Relaxed point defects in Mg3Si2Al6C8 (P21/c)

Each is one defect in a periodic cell, named by the atoms that it adds and removes. Nearby atoms may have rearranged, and its site needn't be the most stable one. Unless it was free, the lattice is the bulk crystal's, which may come from another functional.

Si in place of one Al atom (Al95C128Mg48Si33, charge +1), relaxed in r2SCAN:
304
Lattice="0.0045 6.6266 -11.4132 0.0045 -6.6266 -11.4132 -22.3022 0 -0.0303" pbc="T T T"
Mg -14.086 0.772 -21.425
Mg -8.217 0.826 -21.392
Si -16.212 -0.884 -20.497
C -1.515 -0.909 -20.498
Al -20.161 -0.779 -20.476
C -18.11 -0.848 -20.509
C -12.479 -0.811 -20.466
Al -10.266 -0.829 -20.465
Al -4.291 -0.814 -20.415
C -6.601 -0.741 -20.375
C -15.674 0.746 -19.604
Al -17.997 0.815 -19.562
Al -12.003 0.841 -19.504
C -9.803 0.827 -19.508
C -4.175 0.85 -19.468
Al -2.124 0.777 -19.502
C -20.766 0.908 -19.48
Si -6.074 0.882 -19.476
Mg -14.054 -0.835 -18.59
Mg -8.219 -0.813 -18.569
Mg -22.285 -0.809 -18.535
Mg -8.216 2.454 -18.518
C -18.113 -2.466 -17.657
C -18.239 0.849 -17.659
Si -20.144 0.885 -17.65
Al -20.163 -2.537 -17.622
C -12.484 -2.487 -17.614
Al -10.276 -2.481 -17.613
Al -4.295 -2.498 -17.562
Si -16.213 -2.432 -17.647
C -1.518 -2.405 -17.644
Al -16.193 0.777 -17.622
C -12.511 0.832 -17.613
Al -10.255 0.82 -17.601
Al -3.917 0.814 -17.562
C -6.695 0.905 -17.643
C -6.606 -2.57 -17.524
C -1.63 0.74 -17.519
C -20.657 -0.74 -16.751
Al -18.369 -0.814 -16.708
Al -12.028 -0.826 -16.666
C -9.782 -0.831 -16.659
Al -17.998 2.499 -16.71
Al -12.005 2.478 -16.673
C -9.805 2.485 -16.661
C -15.675 2.572 -16.749
C -15.593 -0.907 -16.626
Si -2.143 -0.886 -16.62
Al -6.092 -0.78 -16.646
C -4.046 -0.849 -16.611
C -20.768 2.404 -16.625
Si -6.075 2.431 -16.622
C -4.176 2.467 -16.614
Al -2.125 2.536 -16.649
Mg -22.286 -2.506 -15.682
Mg -14.06 -2.479 -15.736
Mg -8.228 -2.51 -15.716
Mg -14.064 0.803 -15.701
Mg -8.228 0.83 -15.672
Mg -0.003 0.807 -15.734
Mg -22.286 4.12 -15.681
Mg -8.209 4.118 -15.703
Si -20.145 -4.199 -14.797
C -18.242 -4.164 -14.806
C -6.696 -4.223 -14.789
Al -16.196 -4.093 -14.77
C -12.511 -4.145 -14.755
Al -10.269 -4.14 -14.75
Si -16.214 -0.884 -14.795
C -1.519 -0.91 -14.791
Al -20.164 -0.778 -14.769
C -18.114 -0.849 -14.804
C -12.485 -0.824 -14.758
Al -10.276 -0.83 -14.757
Si -20.145 2.427 -14.796
C -6.694 2.408 -14.791
C -18.242 2.462 -14.806
Al -16.199 2.529 -14.77
C -12.507 2.493 -14.771
Al -10.261 2.488 -14.754
Al -3.92 -4.127 -14.709
C -1.631 -4.053 -14.666
Al -4.295 -0.814 -14.708
C -6.606 -0.74 -14.666
Al -3.918 2.501 -14.709
C -1.629 2.574 -14.667
C -20.658 -2.574 -13.897
Al -18.369 -2.5 -13.855
C -15.684 0.741 -13.896
Al -17.997 0.813 -13.856
C -20.658 4.053 -13.898
Al -18.372 4.127 -13.856
Al -12.029 -2.486 -13.811
C -9.782 -2.484 -13.809
Al -6.093 -2.533 -13.796
C -4.047 -2.463 -13.758
C -15.594 -2.407 -13.771
Si -2.145 -2.428 -13.767
Al -12.018 0.833 -13.804
C -9.813 0.829 -13.804
C -4.174 0.849 -13.761
Al -2.125 0.778 -13.795
C -20.77 0.91 -13.772
Si -6.073 0.885 -13.768
Al -12.02 4.14 -13.812
C -9.779 4.143 -13.808
Al -6.09 4.093 -13.791
C -15.594 4.219 -13.774
C -4.046 4.164 -13.757
Si -2.144 4.199 -13.767
Mg -0.005 -4.122 -12.883
Mg -14.056 -0.836 -12.883
Mg -8.221 -0.799 -12.87
Mg -0.005 2.505 -12.882
Mg -8.229 -4.153 -12.834
Mg -14.064 -4.117 -12.846
Mg -22.287 -0.808 -12.83
Mg -14.073 2.514 -12.846
Mg -8.23 2.479 -12.826
Mg -22.287 5.818 -12.829
C -18.242 -5.777 -11.953
C -18.243 0.848 -11.953
Al -16.2 -5.849 -11.921
C -12.508 -5.79 -11.888
Al -10.261 -5.799 -11.895
Al -3.918 -5.813 -11.855
Si -20.146 -5.742 -11.944
C -6.695 -5.72 -11.937
Al -20.165 -2.538 -11.916
C -18.111 -2.466 -11.949
C -12.486 -2.488 -11.901
Al -10.266 -2.482 -11.912
Al -4.296 -2.498 -11.855
Si -16.211 -2.433 -11.941
C -1.52 -2.404 -11.938
Al -16.2 0.777 -11.92
C -12.508 0.82 -11.888
Al -10.262 0.826 -11.896
Al -3.918 0.815 -11.856
Si -20.146 0.885 -11.944
C -6.695 0.909 -11.937
Al -20.165 4.089 -11.915
C -12.485 4.139 -11.906
Al -10.27 4.144 -11.905
Al -4.294 4.129 -11.854
C -18.115 4.161 -11.95
Si -16.217 4.194 -11.942
C -1.519 4.223 -11.938
C -1.63 -5.886 -11.813
C -6.606 -2.57 -11.816
C -1.63 0.739 -11.812
C -6.603 4.056 -11.815
Al -18 -4.129 -11.001
C -15.678 -4.06 -11.04
C -9.806 -4.136 -10.952
Al -18.377 -0.815 -11.002
Al -12.015 -0.841 -10.953
C -9.781 -0.832 -10.954
C -20.659 -0.741 -11.044
Al -17.998 2.497 -11.002
Al -12.014 2.481 -10.952
C -9.806 2.487 -10.951
C -15.685 2.57 -11.04
Al -18.373 5.813 -11.001
Al -12.021 5.8 -10.958
C -9.781 5.798 -10.953
C -20.659 5.886 -11.045
C -20.77 -4.224 -10.92
Si -6.077 -4.196 -10.916
C -4.179 -4.161 -10.906
Al -12.006 -4.132 -10.948
Al -2.127 -4.09 -10.943
C -15.588 -0.905 -10.918
Si -2.145 -0.885 -10.915
Al -6.093 -0.776 -10.942
C -4.049 -0.848 -10.905
C -20.771 2.403 -10.919
Si -6.074 2.434 -10.916
C -4.175 2.466 -10.907
Al -2.127 2.537 -10.942
C -15.596 5.718 -10.919
Si -2.144 5.742 -10.914
Al -6.091 5.846 -10.942
C -4.046 5.778 -10.905
Mg -0.005 -5.82 -10.03
Mg -22.289 -2.505 -9.976
Mg -14.072 -2.48 -10.029
Mg -8.209 -2.51 -10.041
Mg -14.091 0.832 -10.011
Mg -8.223 0.845 -9.98
Mg -0.006 0.809 -10.029
Mg -22.288 4.121 -9.977
Mg -14.065 4.147 -10.033
Mg -8.222 4.116 -10.011
Si -20.149 -4.199 -9.09
C -18.244 -4.163 -9.098
C -6.707 -4.217 -9.083
Al -16.201 -4.094 -9.065
C -18.114 -0.85 -9.097
Si -16.215 -0.882 -9.09
C -1.523 -0.909 -9.085
Al -20.168 -0.778 -9.061
Al -10.248 -0.821 -9.056
Si -20.147 2.428 -9.091
C -6.695 2.406 -9.084
C -18.243 2.463 -9.099
Al -16.201 2.535 -9.058
Al -10.241 -4.15 -9.05
C -12.444 -4.055 -9.001
Al -3.917 -4.127 -9.003
C -1.634 -4.054 -8.96
C -12.427 -0.912 -9.005
Al -4.293 -0.816 -9.002
C -6.617 -0.744 -8.962
C -12.51 2.468 -9.05
Al -10.263 2.484 -9.045
Al -3.92 2.5 -9.002
C -1.631 2.573 -8.959
C -20.662 -2.574 -8.191
C -15.678 0.739 -8.191
C -20.661 4.053 -8.192
Al -18.384 -2.5 -8.148
Si -11.964 -2.485 -8.102
C -9.872 -2.484 -8.1
Al -6.1 -2.533 -8.087
C -4.051 -2.464 -8.053
C -15.59 -2.407 -8.067
Si -2.146 -2.428 -8.061
Al -18 0.813 -8.149
Al -12.009 0.821 -8.091
C -9.81 0.826 -8.095
C -4.18 0.848 -8.055
Al -2.128 0.778 -8.088
C -20.771 0.91 -8.066
Si -6.079 0.883 -8.063
Al -18.374 4.126 -8.148
Al -12.028 4.14 -8.108
C -9.79 4.142 -8.103
Al -6.092 4.093 -8.091
C -15.596 4.22 -8.065
C -4.048 4.163 -8.051
Si -2.146 4.199 -8.061
Mg -0.007 -4.123 -7.175
Mg -14.073 -0.837 -7.178
Mg -0.007 2.507 -7.175
Mg -14.084 -4.118 -7.145
Mg -22.29 -0.806 -7.121
Mg -8.208 -0.771 -7.139
Mg -14.067 2.509 -7.14
Mg -8.232 2.488 -7.119
C -12.428 -2.486 -6.293
Al -20.169 -2.537 -6.208
C -18.115 -2.465 -6.245
Al -10.246 -2.481 -6.185
Al -4.294 -2.498 -6.151
Si -16.216 -2.433 -6.234
C -1.523 -2.404 -6.232
C -18.243 0.849 -6.246
Al -16.197 0.779 -6.209
C -12.515 0.826 -6.199
Al -10.26 0.835 -6.188
Si -20.148 0.886 -6.237
C -6.7 0.908 -6.23
C -6.617 -2.57 -6.109
C -1.634 0.739 -6.106
Al -3.921 0.813 -6.15
Al -18.379 -0.814 -5.296
Al -12.016 -0.823 -5.265
C -20.661 -0.74 -5.337
Al -17.997 2.499 -5.296
C -15.687 2.57 -5.336
C -15.589 -0.912 -5.215
C -4.051 -0.85 -5.198
Si -2.148 -0.886 -5.207
C -9.783 -0.824 -5.249
Al -6.095 -0.778 -5.233
C -20.773 2.404 -5.213
Si -6.08 2.434 -5.208
Al -12.025 2.482 -5.246
C -9.813 2.49 -5.243
C -4.18 2.464 -5.201
Al -2.13 2.536 -5.235
Mg -14.08 -2.48 -4.297
Mg -14.068 0.801 -4.288
Mg -8.234 0.84 -4.259
Mg -0.008 0.809 -4.321
Si -16.219 -0.881 -3.382
C -1.523 -0.91 -3.379
Al -20.168 -0.778 -3.354
C -18.117 -0.849 -3.392
C -12.486 -0.835 -3.359
Al -10.273 -0.832 -3.346
Al -4.298 -0.815 -3.295
C -6.609 -0.744 -3.255
C -15.688 0.741 -2.484
Al -18.001 0.815 -2.444
Al -12.022 0.829 -2.39
C -9.817 0.826 -2.39
Al -2.13 0.777 -2.382
C -20.774 0.909 -2.359
Si -6.078 0.88 -2.355
C -4.179 0.848 -2.347
Mg -14.069 -0.84 -1.469
Mg -8.226 -0.804 -1.449

Al in place of one Si atom (Al97C128Mg48Si31, charge -1), relaxed in r2SCAN:
304
Lattice="0.0045 6.6266 -11.4132 0.0045 -6.6266 -11.4132 -22.3022 0 -0.0303" pbc="T T T"
Mg -22.288 0.807 -21.46
Mg -14.068 0.802 -21.399
Mg -8.238 0.837 -21.383
Si -16.214 -0.874 -20.496
C -1.534 -0.916 -20.499
Al -20.176 -0.765 -20.486
C -18.116 -0.845 -20.509
C -12.478 -0.829 -20.465
Al -10.276 -0.832 -20.464
Al -4.294 -0.814 -20.414
C -6.608 -0.741 -20.374
C -15.656 0.742 -19.607
C -20.845 0.909 -19.583
Al -18.015 0.815 -19.544
Al -12.019 0.83 -19.511
C -9.808 0.826 -19.51
C -4.178 0.85 -19.466
Al -2.121 0.778 -19.504
Si -6.078 0.883 -19.474
Mg -14.059 -0.835 -18.588
Mg -8.231 -0.8 -18.569
Mg -22.267 -0.809 -18.53
Mg -8.24 2.477 -18.531
C -18.118 -2.466 -17.652
Al -20.174 0.901 -17.662
Al -20.178 -2.549 -17.604
C -12.479 -2.489 -17.611
Al -10.278 -2.482 -17.611
Al -4.296 -2.498 -17.56
Si -16.217 -2.425 -17.642
C -1.533 -2.405 -17.646
C -18.179 0.835 -17.65
Al -16.191 0.771 -17.619
C -12.504 0.827 -17.608
Al -10.271 0.826 -17.603
Al -3.913 0.816 -17.561
C -6.699 0.909 -17.643
C -6.609 -2.57 -17.52
C -1.643 0.74 -17.52
C -20.715 -0.826 -16.701
Al -18.423 -0.809 -16.711
Al -12.029 -0.828 -16.663
C -9.783 -0.83 -16.659
Al -18.01 2.481 -16.711
Al -12.021 2.481 -16.658
C -9.81 2.488 -16.657
C -15.662 2.574 -16.741
C -15.564 -0.916 -16.62
Si -2.147 -0.884 -16.619
Al -6.098 -0.777 -16.647
C -4.052 -0.848 -16.611
Si -6.08 2.433 -16.621
C -20.849 2.487 -16.571
C -4.179 2.467 -16.612
Al -2.122 2.536 -16.647
Mg -22.286 0.805 -15.775
Mg -22.257 -2.47 -15.698
Mg -14.06 -2.475 -15.737
Mg -8.233 -2.509 -15.717
Mg -14.072 0.803 -15.702
Mg -8.241 0.837 -15.68
Mg -22.278 4.111 -15.681
Mg -8.234 4.115 -15.717
Si -20.152 -4.199 -14.796
C -18.248 -4.164 -14.805
C -6.7 -4.221 -14.789
Al -16.199 -4.092 -14.768
C -12.511 -4.143 -14.754
C -18.119 -0.85 -14.805
Si -16.219 -0.88 -14.802
C -1.534 -0.909 -14.787
Al -20.179 -0.794 -14.764
C -12.481 -0.827 -14.756
Al -10.278 -0.831 -14.757
C -6.701 2.406 -14.79
Si -20.17 2.454 -14.8
C -18.254 2.469 -14.803
Al -16.205 2.534 -14.772
C -12.507 2.484 -14.755
Al -10.271 -4.14 -14.75
Al -3.921 -4.127 -14.706
C -1.635 -4.052 -14.664
Al -4.296 -0.814 -14.707
C -6.61 -0.742 -14.668
Al -10.272 2.487 -14.75
Al -3.918 2.502 -14.706
C -1.649 2.577 -14.66
C -20.661 -2.582 -13.88
Al -18.375 -2.5 -13.854
C -15.689 0.743 -13.895
Al -18.016 0.816 -13.858
C -20.664 4.067 -13.867
Al -12.03 -2.486 -13.811
C -9.785 -2.484 -13.805
Al -6.1 -2.532 -13.795
C -4.053 -2.464 -13.756
C -15.6 -2.405 -13.772
Si -2.147 -2.428 -13.766
Al -12.023 0.831 -13.804
C -9.811 0.827 -13.803
C -4.184 0.85 -13.759
Al -2.13 0.78 -13.797
C -20.775 0.913 -13.768
Si -6.083 0.882 -13.768
Al -18.379 4.128 -13.848
Al -12.032 4.141 -13.812
C -9.786 4.143 -13.806
Al -6.102 4.093 -13.794
C -15.599 4.219 -13.77
C -4.056 4.166 -13.756
Si -2.151 4.201 -13.764
Mg 0.005 -4.113 -12.88
Mg -14.064 -0.836 -12.887
Mg -8.234 -0.802 -12.864
Mg -0.005 2.509 -12.88
Mg -14.072 -4.114 -12.845
Mg -8.242 -4.149 -12.825
Mg -22.289 -0.805 -12.827
Mg -14.074 2.509 -12.849
Mg -8.243 2.477 -12.826
Mg -22.277 5.808 -12.828
C -18.248 -5.778 -11.955
Si -20.153 -5.742 -11.95
Al -16.2 -5.848 -11.913
C -12.513 -5.798 -11.902
Al -10.273 -5.8 -11.896
Al -3.922 -5.812 -11.854
C -6.701 -5.718 -11.936
Al -20.165 -2.535 -11.916
C -18.116 -2.465 -11.948
C -12.488 -2.488 -11.904
Al -10.28 -2.482 -11.904
Al -4.303 -2.498 -11.854
Si -16.218 -2.433 -11.941
C -1.527 -2.4 -11.935
C -18.249 0.849 -11.949
Al -16.204 0.777 -11.918
C -12.514 0.828 -11.902
Al -10.274 0.826 -11.896
Al -3.925 0.815 -11.855
Si -20.152 0.886 -11.943
C -6.702 0.908 -11.936
Al -20.165 4.092 -11.905
C -12.488 4.139 -11.905
Al -10.281 4.144 -11.904
Al -4.306 4.13 -11.853
C -18.114 4.16 -11.944
Si -16.217 4.195 -11.939
C -1.528 4.223 -11.935
C -1.637 -5.888 -11.811
C -6.61 -2.571 -11.814
C -1.641 0.74 -11.812
C -6.611 4.056 -11.814
C -20.66 5.881 -11.055
Al -18.002 -4.129 -11.001
C -15.692 -4.056 -11.04
Al -12.024 -4.145 -10.951
C -9.813 -4.14 -10.95
Al -18.375 -0.815 -10.997
Al -12.035 -0.828 -10.957
C -9.788 -0.829 -10.953
C -20.665 -0.738 -11.04
Al -17.995 2.497 -10.997
Al -12.026 2.482 -10.951
C -9.814 2.487 -10.95
C -15.692 2.569 -11.038
Al -18.376 5.814 -11
Al -12.032 5.799 -10.958
C -9.787 5.797 -10.954
C -20.775 -4.211 -10.945
Si -6.083 -4.195 -10.913
C -4.182 -4.161 -10.906
Al -2.129 -4.091 -10.942
C -15.603 -0.909 -10.917
Si -2.152 -0.883 -10.911
Al -6.104 -0.779 -10.941
C -4.056 -0.848 -10.904
C -20.778 2.402 -10.914
Si -6.086 2.432 -10.914
C -4.184 2.466 -10.906
Al -2.133 2.537 -10.941
C -15.6 5.718 -10.918
Si -2.15 5.742 -10.912
Al -6.102 5.849 -10.939
C -4.056 5.778 -10.905
Mg -22.289 -2.504 -9.976
Mg -14.067 -2.481 -10.026
Mg -8.235 -2.512 -10.009
Mg -14.078 0.802 -9.992
Mg -8.244 0.836 -9.971
Mg -0.009 0.808 -10.026
Mg -22.291 4.122 -9.971
Mg -8.235 4.116 -10.009
Mg -14.065 4.15 -10.026
Si -20.171 -4.217 -9.11
C -18.256 -4.169 -9.101
C -6.703 -4.221 -9.083
Al -16.207 -4.102 -9.058
C -18.123 -0.854 -9.091
Si -16.223 -0.888 -9.084
C -1.53 -0.909 -9.083
Al -20.172 -0.78 -9.057
C -12.49 -0.828 -9.051
Al -10.283 -0.832 -9.051
Si -20.153 2.429 -9.086
C -6.703 2.405 -9.083
C -18.25 2.465 -9.094
Al -16.203 2.536 -9.056
C -12.509 -4.143 -9.049
Al -10.274 -4.141 -9.043
Al -3.92 -4.125 -9.001
C -1.65 -4.046 -8.961
Al -4.308 -0.813 -9.001
C -6.613 -0.741 -8.961
C -12.515 2.483 -9.048
Al -10.274 2.486 -9.044
Al -3.928 2.499 -9.001
C -1.642 2.573 -8.959
C -20.669 -2.577 -8.19
C -15.695 0.74 -8.187
C -20.668 4.053 -8.188
Al -18.4 -2.51 -8.145
Al -12.033 -2.488 -8.104
C -9.788 -2.484 -8.1
Al -6.103 -2.534 -8.086
C -4.06 -2.461 -8.051
C -15.6 -2.41 -8.065
Si -2.156 -2.426 -8.058
Al -17.999 0.813 -8.147
Al -12.028 0.831 -8.097
C -9.816 0.826 -8.097
C -4.185 0.849 -8.051
Al -2.134 0.778 -8.087
C -20.779 0.909 -8.064
Si -6.087 0.883 -8.06
Al -18.39 4.133 -8.143
Al -12.032 4.139 -8.104
C -9.787 4.141 -8.1
Al -6.103 4.095 -8.087
C -15.599 4.223 -8.063
C -4.059 4.162 -8.051
Si -2.155 4.199 -8.058
Mg 0.002 -4.121 -7.182
Mg -14.067 -0.841 -7.175
Mg -8.237 -0.803 -7.157
Mg -0.01 2.506 -7.172
Mg -14.076 -4.123 -7.14
Mg -22.289 -0.813 -7.118
Mg -14.075 2.514 -7.136
Mg -8.244 2.479 -7.118
Al -20.184 -2.541 -6.187
C -18.123 -2.473 -6.241
C -12.485 -2.487 -6.198
Al -10.283 -2.481 -6.198
Si -16.222 -2.442 -6.231
C -1.54 -2.398 -6.232
C -18.249 0.846 -6.244
Al -16.204 0.776 -6.206
C -12.516 0.828 -6.194
Al -10.276 0.826 -6.19
Si -20.153 0.882 -6.232
C -6.704 0.909 -6.229
C -6.614 -2.57 -6.107
Al -4.299 -2.497 -6.146
C -1.642 0.741 -6.105
Al -3.925 0.816 -6.146
Al -18.38 -0.819 -5.296
Al -12.035 -0.828 -5.25
C -20.665 -0.734 -5.337
Al -17.999 2.497 -5.296
C -15.694 2.569 -5.334
C -15.604 -0.91 -5.212
Si -2.153 -0.884 -5.204
C -9.79 -0.829 -5.246
Al -6.105 -0.778 -5.234
C -4.058 -0.847 -5.196
C -20.779 2.387 -5.213
Si -6.086 2.434 -5.207
Al -12.026 2.481 -5.243
C -9.816 2.486 -5.243
C -4.184 2.467 -5.197
Al -2.129 2.539 -5.23
Mg -14.069 -2.487 -4.328
Mg -14.077 0.801 -4.286
Mg -8.246 0.837 -4.265
Mg -0.005 0.807 -4.322
Si -16.221 -0.885 -3.381
C -1.529 -0.91 -3.376
Al -20.173 -0.778 -3.352
C -18.123 -0.85 -3.389
C -12.491 -0.826 -3.344
Al -10.283 -0.831 -3.344
Al -4.308 -0.812 -3.293
C -6.614 -0.741 -3.254
C -15.695 0.741 -2.481
Al -17.999 0.814 -2.443
Al -12.028 0.831 -2.391
C -9.817 0.827 -2.39
Al -2.129 0.779 -2.38
C -20.78 0.909 -2.364
Si -6.086 0.883 -2.354
C -4.184 0.85 -2.345
Mg -14.068 -0.838 -1.469
Mg -8.239 -0.802 -1.45
